Relaxed structures from a DFT study of these cases:
- tetrakis(tert-butoxo)hafnium adsorbed on a full inhibitor layer of butanethiol (bound by BuSH + OH* → C4H9S* + H2O; 3.3 per nm²) on amorphous HfO2 with 6.7 OH per nm²
- the reaction O-H* + Hf(OtBu)4 → O-Hf(OtBu)3* + tBuOH (Hf(OtBu)4 = tetrakis(tert-butoxo)hafnium) at a full inhibitor layer of butanethiol (bound by BuSH + OH* → C4H9S* + H2O; 3.3 per nm²) on amorphous HfO2 with 6.7 OH per nm²
- the reaction [C4H9S]* + Hf(OtBu)4 → OtBu* + [C4H9S]Hf(OtBu)3 (Hf(OtBu)4 = tetrakis(tert-butoxo)hafnium) at a full inhibitor layer of butanethiol (bound by BuSH + OH* → C4H9S* + H2O; 3.3 per nm²) on amorphous HfO2 with 6.7 OH per nm²
- tetrakis(tert-butoxo)hafnium adsorbed on a full inhibitor layer of butanethiol (bound by BuSH + OH* → C4H9S* + H2O; 3.3 per nm²), less one molecule per cell, on amorphous HfO2 with 6.7 OH per nm²
- the reaction O-H* + Hf(OtBu)4 → O-Hf(OtBu)3* + tBuOH (Hf(OtBu)4 = tetrakis(tert-butoxo)hafnium) at a full inhibitor layer of butanethiol (bound by BuSH + OH* → C4H9S* + H2O; 3.3 per nm²), less one molecule per cell, on amorphous HfO2 with 6.7 OH per nm²
- the reaction [C4H9S]* + Hf(OtBu)4 → OtBu* + [C4H9S]Hf(OtBu)3 (Hf(OtBu)4 = tetrakis(tert-butoxo)hafnium) at a full inhibitor layer of butanethiol (bound by BuSH + OH* → C4H9S* + H2O; 3.3 per nm²), less one molecule per cell, on amorphous HfO2 with 6.7 OH per nm²

They can include metastable forms and reference structures, such as a clean host or a free molecule. Learned potentials proposed many of the starting structures, and made any amorphous part.

A slab (C16H46Hf28O60S3), relaxed in r2SCAN+rVV10 with the first 49 atoms held:
153
Lattice="11.0452 0 0 -0.3012 10.8186 0 0 0 35" pbc="T T F"
H 3.936 6.808 6
O 4.147 7.473 6.655
H 0.503 1.544 7.021
H 2.618 3.776 7.005
O 1.034 0.885 7.479
O 1.971 3.436 7.627
H 6.892 8.544 7.691
O 1.544 9.102 7.869
O 9.528 8.735 8.066
Hf 3.057 7.979 8.209
H 4.377 10.627 8.22
O 2.018 6.307 8.3
O 4.565 9.685 8.311
O 6.901 8.257 8.61
Hf -0.088 9.996 8.559
O 10.165 4.413 8.75
Hf 2.333 1.742 8.914
O 4.261 1.958 8.916
Hf 1.026 4.792 8.981
H 6.879 6.044 8.958
O 9.872 0.572 9.287
O 6.962 5.309 9.578
O 7.571 2.533 9.751
Hf 8.725 8.243 9.782
O 1.72 0.124 9.932
Hf 5.617 9.168 10.042
O 1.548 3.061 10.13
Hf 8.717 4.309 10.109
O 3.958 7.954 10.117
Hf 5.618 2.347 10.356
O 9.403 6.454 10.389
O 10.53 9.066 10.431
O 5.564 0.263 10.567
Hf 8.797 1.012 10.78
O 7.66 9.826 10.836
O 0.983 5.385 10.872
O 5.046 4.194 10.951
O 6.887 7.56 10.973
O 9.74 2.813 11.216
Hf 6.206 5.764 11.69
O 1.466 8.172 11.661
Hf 0.733 10.249 11.7
Hf -0.152 6.857 11.828
Hf 0.517 3.438 11.92
O 7.726 4.499 11.956
O 4.279 2.079 12.061
O 6.846 1.814 12.203
Hf 3.387 7.977 12.179
O 5.192 9.052 12.168
O 9.974 0.194 12.26
O 1.011 1.505 12.366
O 4.177 6.149 12.359
O 10.282 5.03 12.608
O 2.8 10.185 12.588
Hf 5.135 0.317 12.679
Hf 7.378 8.716 12.735
Hf 4.018 3.96 12.8
O 9.394 8.118 12.798
O 2.033 4.144 13.196
O 6.813 6.872 13.399
O 6.667 10.45 13.534
Hf 7.384 3.183 13.589
O 5.772 4.383 13.609
O 0.426 9.897 13.712
O 0.392 6.851 13.912
Hf 10.787 1.076 14.001
O 8.844 1.795 14.283
O -0.024 3.145 14.275
O 3.028 8.064 14.265
O 3.77 2.769 14.528
O 4.422 0.154 14.633
Hf 10.275 5.131 14.592
Hf 10.137 8.611 14.747
Hf 2.225 10.088 14.739
O 8.273 4.745 14.809
O 7.892 8.71 14.92
O 6.463 1.914 15.021
O 1.576 1.161 15.082
Hf 7.888 0.25 15.152
Hf 1.931 3.34 15.161
H 4.887 7.535 15.227
Hf 7.496 6.662 15.267
Hf 1.884 6.827 15.427
O 9.58 10.536 15.354
O 3.254 5.193 15.473
O 9.51 6.835 15.602
O 0.906 8.607 15.841
O 0.792 5.035 15.874
O 5.479 7.083 15.855
Hf 4.635 1.715 15.979
H 6.297 3.602 16.56
O 5.348 3.607 16.725
O 2.887 2.69 16.971
H 8.023 3.825 17.017
Hf 4.513 5.542 16.968
O 3.03 7.137 17.149
S 3.18 10.39 17.193
S 6.774 0.582 17.41
H 3.18 8.063 17.414
H 10.21 2.843 17.476
H 1.173 0.074 17.661
S 7.072 5.917 17.725
H 3.041 3.236 17.757
C 7.946 4.333 17.984
H 9.902 5.239 17.955
H 5.992 9.106 17.993
H 8.431 9.275 18.264
C 1.758 10.741 18.283
C 10.078 3.164 18.519
C 9.343 4.5 18.541
C 6.417 9.956 18.531
H 7.329 3.718 18.642
H 0.998 4.027 18.744
O 3.917 4.976 18.747
H 2.286 0.865 18.781
H 1.333 8.694 18.772
H 9.457 2.393 18.989
C 7.799 9.639 19.083
H 0.918 2.317 19.179
C 0.375 3.261 19.214
C 1.555 9.63 19.296
H 5.717 10.23 19.322
H 8.261 10.566 19.441
H 9.292 4.887 19.565
H 5.054 7.178 19.711
H 10.539 10.045 19.749
H 2.492 9.473 19.843
H 3.292 7.308 19.884
H 7.244 7.718 19.883
C 4.05 5.303 20.128
H 6.188 4.985 20.202
C 7.777 8.612 20.216
H 0.245 3.539 20.262
C 4.186 6.817 20.269
C 0.44 9.935 20.29
H 8.804 8.29 20.407
H 5.222 3.521 20.479
H 1.922 5.332 20.477
H 2.678 3.753 20.749
C 5.287 4.594 20.676
H 0.935 0.082 20.771
C 2.807 4.83 20.868
H 0.121 7.876 20.89
H 4.319 7.102 21.316
C 0.315 8.848 21.35
H 6.119 9.42 21.381
C 7.167 9.14 21.508
H 5.372 4.746 21.755
H 2.89 5.053 21.934
H 1.242 8.758 21.923
H 7.704 10.025 21.862
H 10.551 9.055 22.052
H 7.207 8.387 22.297

A molecule (C16H36HfO3S), relaxed in r2SCAN+rVV10:
57
C16H36HfO3S
C -1.837 3.706 -3.848
C -0.5 3.173 -3.35
C -0.466 1.649 -3.296
C 0.828 1.123 -2.701
S 0.927 -0.719 -2.708
H -1.847 4.796 -3.889
H -2.058 3.33 -4.849
H -2.651 3.388 -3.191
H -0.291 3.577 -2.353
H 0.307 3.532 -3.997
H -1.306 1.277 -2.7
H -0.596 1.237 -4.301
H 0.953 1.512 -1.681
H 1.693 1.481 -3.265
Hf 0.334 -0.836 -0.342
C 3.803 -0.649 1.595
C 2.842 0.509 1.352
C 3.478 1.562 0.45
C 2.388 1.125 2.671
O 1.699 0.004 0.69
H 4.099 -1.097 0.645
H 4.701 -0.309 2.114
H 3.319 -1.415 2.204
H 4.38 1.975 0.906
H 3.744 1.118 -0.511
H 2.775 2.379 0.272
H 1.668 1.924 2.483
H 1.909 0.368 3.294
H 3.234 1.542 3.219
C -1.727 2.429 0.392
C -2.216 0.996 0.578
C -2.266 0.632 2.059
C -3.579 0.798 -0.076
O -1.297 0.128 -0.062
H -2.393 3.138 0.887
H -0.725 2.539 0.812
H -1.688 2.675 -0.67
H -1.277 0.75 2.507
H -2.582 -0.406 2.178
H -2.969 1.272 2.597
H -4.327 1.452 0.376
H -3.518 1.023 -1.142
H -3.904 -0.237 0.039
C 0.967 -4.089 1.879
C -0.141 -3.859 0.857
C -1.489 -3.679 1.547
C -0.195 -4.999 -0.154
O 0.155 -2.668 0.148
H 0.788 -5.002 2.449
H 1.931 -4.175 1.375
H 1.015 -3.249 2.576
H -1.77 -4.579 2.097
H -2.263 -3.465 0.808
H -1.441 -2.845 2.25
H -0.419 -5.945 0.342
H 0.763 -5.092 -0.666
H -0.967 -4.803 -0.899

A slab (C28H74Hf29O64S3), relaxed in r2SCAN+rVV10 with the first 49 atoms held:
198
Lattice="11.0452 0 0 -0.3012 10.8186 0 0 0 35" pbc="T T F"
H 3.936 6.808 6
O 4.147 7.473 6.655
H 0.503 1.544 7.021
H 2.618 3.776 7.005
O 1.034 0.885 7.479
O 1.971 3.436 7.627
H 6.892 8.544 7.691
O 1.544 9.102 7.869
O 9.528 8.735 8.066
Hf 3.057 7.979 8.209
H 4.377 10.627 8.22
O 2.018 6.307 8.3
O 4.565 9.685 8.311
O 6.901 8.257 8.61
Hf -0.088 9.996 8.559
O 10.165 4.413 8.75
Hf 2.333 1.742 8.914
O 4.261 1.958 8.916
Hf 1.026 4.792 8.981
H 6.879 6.044 8.958
O 9.872 0.572 9.287
O 6.962 5.309 9.578
O 7.571 2.533 9.751
Hf 8.725 8.243 9.782
O 1.72 0.124 9.932
Hf 5.617 9.168 10.042
O 1.548 3.061 10.13
Hf 8.717 4.309 10.109
O 3.958 7.954 10.117
Hf 5.618 2.347 10.356
O 9.403 6.454 10.389
O 10.53 9.066 10.431
O 5.564 0.263 10.567
Hf 8.797 1.012 10.78
O 7.66 9.826 10.836
O 0.983 5.385 10.872
O 5.046 4.194 10.951
O 6.887 7.56 10.973
O 9.74 2.813 11.216
Hf 6.206 5.764 11.69
O 1.466 8.172 11.661
Hf 0.733 10.249 11.7
Hf -0.152 6.857 11.828
Hf 0.517 3.438 11.92
O 7.726 4.499 11.956
O 4.279 2.079 12.061
O 6.846 1.814 12.203
Hf 3.387 7.977 12.179
O 5.192 9.052 12.168
O 9.97 0.192 12.261
O 1.007 1.502 12.36
O 4.178 6.151 12.358
O 10.279 5.031 12.609
O 2.801 10.185 12.587
Hf 5.133 0.317 12.681
Hf 7.375 8.714 12.737
Hf 4.022 3.961 12.8
O 9.393 8.118 12.796
O 2.038 4.139 13.188
O 6.814 6.871 13.401
O 6.664 10.45 13.536
Hf 7.383 3.184 13.593
O 5.775 4.388 13.607
O 0.425 9.899 13.71
O 0.391 6.847 13.909
Hf 10.78 1.074 13.996
O 8.842 1.795 14.286
O -0.025 3.144 14.264
O 3.034 8.067 14.266
O 3.785 2.766 14.522
O 4.422 0.15 14.639
Hf 10.272 5.128 14.593
Hf 10.13 8.608 14.741
Hf 2.226 10.081 14.737
O 8.27 4.744 14.822
O 7.889 8.708 14.918
O 6.463 1.921 15.03
O 1.576 1.166 15.064
Hf 1.937 3.328 15.145
Hf 7.88 0.253 15.154
H 4.875 7.513 15.206
Hf 7.486 6.664 15.276
O 3.283 5.21 15.44
Hf 1.886 6.823 15.418
O 9.576 10.535 15.354
O 9.508 6.834 15.601
O 5.462 7.073 15.847
O 0.907 8.598 15.822
O 0.808 5.028 15.859
Hf 4.633 1.709 15.987
H 6.309 3.596 16.621
O 5.357 3.603 16.767
O 2.901 2.696 16.939
Hf 4.493 5.517 16.965
H 7.981 3.843 17.105
O 3.006 7.113 17.169
S 3.089 10.416 17.225
S 6.769 0.543 17.422
H 1.302 0.722 17.39
H 10.102 2.821 17.514
H 3.111 8.031 17.477
H 3.049 3.272 17.714
H 9.918 5.28 17.805
S 7.053 5.968 17.758
H 5.568 9.191 17.883
C 7.961 4.406 18.044
C 1.901 0.176 18.119
H 0.578 9.102 18.104
H 10.263 0.106 18.401
H 1.06 4.061 18.43
H 7.251 9.319 18.414
C 6.285 9.827 18.402
C 10.107 3.252 18.526
C 9.395 4.601 18.488
O 3.689 4.806 18.63
H 7.394 3.83 18.775
C 0.771 9.923 18.799
H 2.269 0.893 18.85
H 0.992 2.392 18.978
C 0.488 3.353 19.032
H 9.53 2.551 19.142
H 4.971 7.47 19.237
H 3.181 5.198 19.35
C 10.493 10.527 19.274
H 9.33 8.691 19.389
H 9.424 5.078 19.473
H 0.751 5.818 19.515
H 1.83 7.207 19.611
H 1.32 9.505 19.649
H 4.863 10.686 19.748
C 5.822 10.157 19.811
H 11.002 0.567 19.922
H 0.1 7.409 19.9
H 3.69 8.472 19.924
C 9.591 9.551 20.015
H 0.526 3.693 20.069
C 0.947 6.743 20.051
C 4.622 7.946 20.156
H 6.834 0.035 20.264
H 5.734 3.012 20.288
H 8.661 10.033 20.323
H 6.286 5.477 20.489
C 5.663 8.918 20.691
H 7.38 2.602 20.821
H 6.629 8.409 20.789
H 2.382 1.77 20.857
H 4.396 7.147 20.864
H 10.074 9.166 20.916
H 7.92 5.149 21.096
C 6.365 2.824 21.161
H 2.356 0.062 21.341
C 6.875 5.275 21.385
C 1.173 6.461 21.527
O 2.274 5.555 21.626
C 2.647 1.068 21.652
H 5.982 1.945 21.683
H 10.746 4.873 21.66
H 5.38 9.242 21.699
H 3.731 1.093 21.785
H 2.422 8.198 21.867
H 0.115 2.069 21.969
H 6.804 6.14 22.048
C 6.353 4.031 22.093
H 10.115 6.476 22.07
C -0.063 5.817 22.156
H 0.705 8.466 22.218
C 1.521 7.742 22.283
H 0.106 0.39 22.539
O 5.01 4.276 22.473
C 0.429 1.406 22.778
C 1.945 1.47 22.946
Hf 3.187 4.496 22.99
H 8.208 3.534 23.097
H 0.109 5.615 23.218
O 2.296 2.807 23.25
H 1.699 7.516 23.337
C 7.168 3.749 23.351
H 10.981 1.723 23.698
H 6.757 2.89 23.886
H 1.825 10.358 23.923
H 7.149 4.615 24.015
C 2.398 0.583 24.101
H 4.047 7.897 24.123
H 3.482 0.643 24.216
H 5.384 6.734 24.202
O 3.089 5.476 24.648
C 4.654 7.288 24.797
H 1.933 0.914 25.032
H 5.193 7.955 25.473
C 3.765 6.317 25.573
H 2.103 7.69 25.712
H 5.343 4.88 25.899
C 2.712 7.072 26.375
C 4.607 5.431 26.487
H 2.056 6.367 26.887
H 3.968 4.711 27.001
H 3.179 7.719 27.119
H 5.136 6.027 27.234

A slab (C28H74Hf29O64S3), relaxed in r2SCAN+rVV10 with the first 49 atoms held:
198
Lattice="11.0452 0 0 -0.3012 10.8186 0 0 0 35" pbc="T T F"
H 3.936 6.808 6
O 4.147 7.473 6.655
H 0.503 1.544 7.021
H 2.618 3.776 7.005
O 1.034 0.885 7.479
O 1.971 3.436 7.627
H 6.892 8.544 7.691
O 1.544 9.102 7.869
O 9.528 8.735 8.066
Hf 3.057 7.979 8.209
H 4.377 10.627 8.22
O 2.018 6.307 8.3
O 4.565 9.685 8.311
O 6.901 8.257 8.61
Hf -0.088 9.996 8.559
O 10.165 4.413 8.75
Hf 2.333 1.742 8.914
O 4.261 1.958 8.916
Hf 1.026 4.792 8.981
H 6.879 6.044 8.958
O 9.872 0.572 9.287
O 6.962 5.309 9.578
O 7.571 2.533 9.751
Hf 8.725 8.243 9.782
O 1.72 0.124 9.932
Hf 5.617 9.168 10.042
O 1.548 3.061 10.13
Hf 8.717 4.309 10.109
O 3.958 7.954 10.117
Hf 5.618 2.347 10.356
O 9.403 6.454 10.389
O 10.53 9.066 10.431
O 5.564 0.263 10.567
Hf 8.797 1.012 10.78
O 7.66 9.826 10.836
O 0.983 5.385 10.872
O 5.046 4.194 10.951
O 6.887 7.56 10.973
O 9.74 2.813 11.216
Hf 6.206 5.764 11.69
O 1.466 8.172 11.661
Hf 0.733 10.249 11.7
Hf -0.152 6.857 11.828
Hf 0.517 3.438 11.92
O 7.726 4.499 11.956
O 4.279 2.079 12.061
O 6.846 1.814 12.203
Hf 3.387 7.977 12.179
O 5.192 9.052 12.168
O 9.973 0.194 12.258
O 1.009 1.504 12.365
O 4.182 6.153 12.362
O 10.278 5.029 12.613
O 2.804 10.193 12.598
Hf 5.123 0.315 12.69
Hf 7.374 8.714 12.74
Hf 4.026 3.96 12.803
O 9.398 8.124 12.79
O 2.04 4.128 13.185
O 6.841 6.859 13.392
O 6.657 10.448 13.545
Hf 7.388 3.187 13.581
O 5.779 4.388 13.607
O 0.427 9.905 13.712
O 0.387 6.844 13.902
Hf 10.783 1.076 13.996
O 8.846 1.805 14.285
O -0.023 3.145 14.272
O 3.043 8.067 14.256
O 3.794 2.76 14.529
Hf 10.273 5.125 14.6
O 4.425 0.143 14.671
Hf 10.124 8.599 14.729
O 8.267 4.733 14.834
Hf 2.215 10.093 14.757
O 7.888 8.687 14.91
O 6.463 1.927 15.012
O 1.567 1.169 15.085
Hf 1.94 3.334 15.146
H 4.861 7.359 15.053
Hf 7.875 0.275 15.152
Hf 7.485 6.64 15.273
O 9.565 10.528 15.335
O 3.277 5.201 15.4
Hf 1.892 6.823 15.4
O 9.509 6.828 15.607
O 5.44 6.979 15.738
O 0.92 8.589 15.797
O 0.814 5.035 15.855
Hf 4.655 1.725 15.997
H 6.38 3.641 16.546
O 5.449 3.604 16.796
O 2.945 2.752 16.942
Hf 4.474 5.486 16.948
O 3.03 7.129 17.145
H 5.537 9.093 17.215
H 0.117 10.329 17.151
H 9.096 4.054 17.307
S 3.077 10.463 17.26
S 6.795 0.462 17.45
H 3.149 8.061 17.407
H 3.049 3.33 17.729
H 7.236 9.012 17.682
S 6.896 6.181 17.814
H 0.277 2.826 17.895
C 6.285 9.506 17.89
H 9.71 5.497 18.102
H 1.889 1.249 18.169
C 0.418 10.253 18.193
C 9.155 4.569 18.275
C 2.022 0.189 18.373
H 0.575 9.189 18.386
H 0.837 4.32 18.635
O 3.623 4.815 18.589
H 10.366 0.982 18.699
C 0.28 3.401 18.826
H 7.124 3.991 18.755
C 7.754 4.881 18.766
H 9.42 10.19 18.8
H 1.088 6.774 18.931
C 10.306 10.79 19.034
C 9.904 3.697 19.275
H 3.169 5.236 19.339
C 5.894 9.28 19.338
H 2.416 0.079 19.384
H 9.349 2.764 19.435
H 5.492 8.263 19.418
H 0.829 2.819 19.57
H 5.078 9.96 19.603
H 3.007 8.196 19.729
H 7.786 5.247 19.796
C 0.619 6.873 19.913
H -0.066 7.723 19.886
H 3.989 1.766 20.03
H 7.846 8.721 20.017
H 6.309 2.552 20.149
H 0.039 5.973 20.119
H 9.919 4.205 20.245
H 7.486 10.425 20.217
C 7.055 9.423 20.309
C 10.529 10.796 20.541
C 2.555 8.268 20.719
H 0.649 0.589 20.819
H 1.969 9.188 20.765
H 10.705 9.786 20.921
O 2.515 5.89 20.984
C 1.676 7.055 20.992
H 4.341 0.37 21.067
H 9.962 0.379 21.069
C 4.038 1.42 21.065
C 6.392 2.271 21.199
H 6.836 1.275 21.251
H 3.039 1.491 21.507
H 3.354 8.327 21.463
H 7.056 2.978 21.703
C 6.635 9.152 21.746
O 4.531 3.618 21.834
H 6.235 8.138 21.843
C 5.017 2.282 21.852
H 10.659 2.653 22.071
H 5.846 9.841 22.06
C 1.008 7.183 22.361
H 0.347 8.052 22.392
H 7.468 9.255 22.446
Hf 3.152 4.782 22.485
H 0.407 6.294 22.573
H 10.199 4.221 22.756
C 10.458 3.188 23
O 1.729 3.717 23.202
H 1.756 7.305 23.151
H 1.206 1.139 23.339
C 5.101 1.823 23.306
H 5.458 0.793 23.377
H 9.597 2.725 23.488
H 6.451 6.472 23.54
H 4.114 1.876 23.772
H 5.788 2.464 23.863
C 0.64 3.147 23.905
O 3.877 5.913 23.857
H 4.842 8.357 23.996
C 0.998 1.705 24.25
H 6.267 4.928 24.382
C 6.179 6.011 24.49
H 0.177 1.219 24.78
H 1.884 1.677 24.887
H 0.184 5.001 24.916
C 4.749 6.384 24.867
C 4.588 7.899 24.953
C 0.411 3.965 25.172
H 3.555 8.154 25.196
H 6.886 6.344 25.252
H 5.24 8.318 25.722
H 10.625 3.56 25.753
H 1.309 3.952 25.793
H 4.443 4.637 26.099
C 4.347 5.722 26.181
H 3.308 5.959 26.416
H 4.978 6.066 27.003

A slab (C28H74Hf29O64S3), relaxed in r2SCAN+rVV10 with the first 49 atoms held:
198
Lattice="11.0452 0 0 -0.3012 10.8186 0 0 0 35" pbc="T T F"
H 3.936 6.808 6
O 4.147 7.473 6.655
H 0.503 1.544 7.021
H 2.618 3.776 7.005
O 1.034 0.885 7.479
O 1.971 3.436 7.627
H 6.892 8.544 7.691
O 1.544 9.102 7.869
O 9.528 8.735 8.066
Hf 3.057 7.979 8.209
H 4.377 10.627 8.22
O 2.018 6.307 8.3
O 4.565 9.685 8.311
O 6.901 8.257 8.61
Hf -0.088 9.996 8.559
O 10.165 4.413 8.75
Hf 2.333 1.742 8.914
O 4.261 1.958 8.916
Hf 1.026 4.792 8.981
H 6.879 6.044 8.958
O 9.872 0.572 9.287
O 6.962 5.309 9.578
O 7.571 2.533 9.751
Hf 8.725 8.243 9.782
O 1.72 0.124 9.932
Hf 5.617 9.168 10.042
O 1.548 3.061 10.13
Hf 8.717 4.309 10.109
O 3.958 7.954 10.117
Hf 5.618 2.347 10.356
O 9.403 6.454 10.389
O 10.53 9.066 10.431
O 5.564 0.263 10.567
Hf 8.797 1.012 10.78
O 7.66 9.826 10.836
O 0.983 5.385 10.872
O 5.046 4.194 10.951
O 6.887 7.56 10.973
O 9.74 2.813 11.216
Hf 6.206 5.764 11.69
O 1.466 8.172 11.661
Hf 0.733 10.249 11.7
Hf -0.152 6.857 11.828
Hf 0.517 3.438 11.92
O 7.726 4.499 11.956
O 4.279 2.079 12.061
O 6.846 1.814 12.203
Hf 3.387 7.977 12.179
O 5.192 9.052 12.168
O 9.973 0.193 12.258
O 1.009 1.504 12.361
O 4.183 6.153 12.363
O 10.28 5.032 12.616
O 2.803 10.187 12.591
Hf 5.138 0.318 12.681
Hf 7.377 8.713 12.739
Hf 4.022 3.961 12.799
O 9.395 8.124 12.795
O 2.037 4.134 13.187
O 6.837 6.863 13.4
O 6.666 10.449 13.539
Hf 7.386 3.184 13.591
O 5.777 4.384 13.603
O 0.428 9.902 13.71
O 0.382 6.853 13.911
Hf 10.785 1.075 13.995
O 8.846 1.793 14.279
O -0.026 3.145 14.274
O 3.035 8.067 14.258
O 3.792 2.78 14.531
O 4.427 0.174 14.636
Hf 10.266 5.13 14.601
Hf 10.126 8.604 14.739
Hf 2.235 10.096 14.732
O 8.259 4.743 14.829
O 7.886 8.697 14.922
O 6.475 1.926 15.041
O 1.582 1.167 15.062
H 4.856 7.386 15.086
Hf 7.89 0.254 15.155
Hf 1.934 3.337 15.151
Hf 7.473 6.646 15.282
O 3.264 5.211 15.43
Hf 1.882 6.833 15.41
O 9.58 10.532 15.351
O 9.5 6.832 15.614
O 5.433 6.989 15.762
O 0.911 8.608 15.813
O 0.805 5.043 15.857
Hf 4.649 1.735 15.989
H 6.352 3.651 16.611
O 5.409 3.621 16.807
O 2.91 2.705 16.937
Hf 4.442 5.508 16.986
H 8.586 3.749 17.222
O 3.011 7.147 17.161
S 3.137 10.448 17.227
S 6.824 0.539 17.436
H 1.287 0.641 17.376
H 3.142 8.078 17.42
H 10.829 2.391 17.474
H 3.041 3.311 17.699
H 9.567 5.085 17.809
S 6.858 6.19 17.841
H 0.693 9.058 17.937
H 7.065 9.058 17.886
C 1.919 0.139 18.107
C 8.895 4.28 18.132
H 0.544 3.81 18.212
C -0.061 2.926 18.419
C 6.52 9.822 18.443
H 5.479 9.501 18.519
O 3.553 4.78 18.576
H 10.397 0.057 18.731
C 0.897 9.781 18.727
H 2.217 0.883 18.848
C 7.687 4.885 18.817
H 1.108 6.354 18.754
C 9.655 3.32 19.039
H 6.938 4.124 19.047
H 0.514 2.272 19.072
H 9.039 2.434 19.236
H 4.08 1.919 19.317
H 2.979 4.92 19.349
H 1.549 9.283 19.448
C 10.632 10.19 19.397
H 9.992 9.307 19.49
H 0.046 7.476 19.616
H 10.755 5.74 19.66
C 0.504 6.488 19.653
H 8.097 10.591 19.661
H 5.745 1.618 19.82
H 7.987 5.36 19.756
C 7.171 10.034 19.806
H 8.056 8.076 19.868
H 9.836 3.796 20.011
H 3.089 7.248 19.986
C 4.806 2.086 20.115
H 4.962 3.164 20.2
H 5.57 7.735 20.199
H 6.529 10.664 20.43
C 7.478 8.724 20.537
H 2.782 10.776 20.578
H 0.687 0.889 20.759
C -0.244 10.815 20.776
O 1.892 4.995 20.894
C 1.356 6.331 20.902
C 2.539 7.292 20.928
H 4.432 10.275 20.946
C 6.244 7.974 21.023
H 2.212 8.32 21.091
H 10.138 0.282 21.202
C 3.895 0.059 21.296
C 4.289 1.524 21.431
H 8.128 8.948 21.391
H 6.519 7.028 21.499
H 0.227 10.107 21.465
H 3.215 7.018 21.74
O 3.121 2.253 21.787
H 5.686 8.564 21.755
H 9.296 2.272 22.077
C 0.487 6.524 22.146
H 10.715 5.798 22.155
H 0.056 7.528 22.16
H 6.23 1.128 22.311
H 3.256 10.483 22.258
Hf 2.153 3.777 22.422
C 5.328 1.705 22.533
H 5.606 2.758 22.62
H 9.013 3.949 22.567
C 9.149 2.929 22.936
H 1.077 6.403 23.061
O 0.46 3.247 23.155
H 10.734 0.762 23.535
H 4.927 1.369 23.491
H 8.236 2.627 23.454
O 3.198 4.713 23.726
H 4.631 6.942 23.698
C 10.351 2.859 23.874
H 5.811 4.779 24.135
C 10.558 1.434 24.376
H 3.045 7.26 24.42
C 4.014 6.785 24.584
H 10.061 4.845 24.675
C 3.838 5.292 24.847
H 9.685 1.082 24.929
H 0.382 1.394 25.037
C 10.17 3.822 25.043
C 5.197 4.622 25.024
H 5.073 3.548 25.173
H 4.497 7.272 25.433
H 9.281 3.566 25.624
H -0.006 3.782 25.701
H 5.724 5.036 25.886
H 1.979 5.525 25.92
C 2.956 5.061 26.07
H 2.809 3.991 26.23
H 3.41 5.488 26.966
